Relaxed structures: Pm-3m FeCo(110) on R-3m RbLuS2(0001)

5 cells of FeCo(110) on 4 of RbLuS2(0001), with [1-10] along [11-20]; the film is strained by −1.3% and −3.3% in the plane and +2.5% along its normal. The learned potential PET-MAD placed the film on the substrate, for up to three pairs of terminations. DFT then relaxed up to 6 Å on each side of the interface, with the rest of the substrate held and the rest of the film rigid, and the same atoms of each slab alone.

The strained slab of Pm-3m FeCo(110) alone (30 Co and 30 Fe atoms), relaxed in r2SCAN+rVV10:
60
Lattice="-1.9743 3.4196 0 -11.8458 -6.8392 0 0 0 24" pbc="T T F"
Fe -11.702 -6.752 6.934
Fe -9.333 -5.384 6.934
Fe -6.964 -4.016 6.934
Fe -4.595 -2.648 6.934
Fe -2.226 -1.28 6.934
Co -11.505 -4.358 7.05
Co -9.136 -2.99 7.05
Co -6.767 -1.622 7.05
Co -4.397 -0.254 7.05
Co -2.028 1.113 7.05
Co -10.518 -6.067 8.986
Fe -12.69 -5.042 8.967
Co -8.149 -4.7 8.986
Fe -10.32 -3.674 8.967
Co -5.78 -3.332 8.986
Fe -7.951 -2.306 8.967
Co -3.41 -1.964 8.986
Fe -5.582 -0.938 8.967
Co -1.041 -0.596 8.986
Fe -3.213 0.43 8.967
Fe -11.701 -6.754 11.005
Fe -9.332 -5.386 11.005
Co -11.504 -4.36 11.01
Fe -6.963 -4.018 11.005
Co -9.134 -2.992 11.01
Fe -4.594 -2.65 11.005
Co -6.765 -1.624 11.01
Fe -2.224 -1.282 11.005
Co -4.396 -0.257 11.01
Co -2.027 1.111 11.01
Co -10.516 -6.07 13.025
Fe -12.688 -5.044 13.025
Co -8.147 -4.702 13.025
Fe -10.319 -3.676 13.025
Co -5.778 -3.335 13.025
Fe -7.95 -2.309 13.025
Co -3.409 -1.967 13.025
Fe -5.581 -0.941 13.025
Co -1.04 -0.599 13.025
Fe -3.211 0.427 13.025
Fe -11.701 -6.754 15.074
Fe -9.332 -5.386 15.074
Co -11.503 -4.36 15.074
Fe -6.963 -4.018 15.074
Co -9.134 -2.993 15.074
Fe -4.593 -2.651 15.074
Co -6.765 -1.625 15.074
Fe -2.224 -1.283 15.074
Co -4.396 -0.257 15.074
Co -2.027 1.111 15.074
Co -10.516 -6.07 17.124
Fe -12.688 -5.044 17.124
Co -8.147 -4.702 17.124
Fe -10.319 -3.676 17.124
Co -5.778 -3.335 17.124
Fe -7.95 -2.309 17.124
Co -3.409 -1.967 17.124
Fe -5.581 -0.941 17.124
Co -1.04 -0.599 17.124
Fe -3.211 0.427 17.124
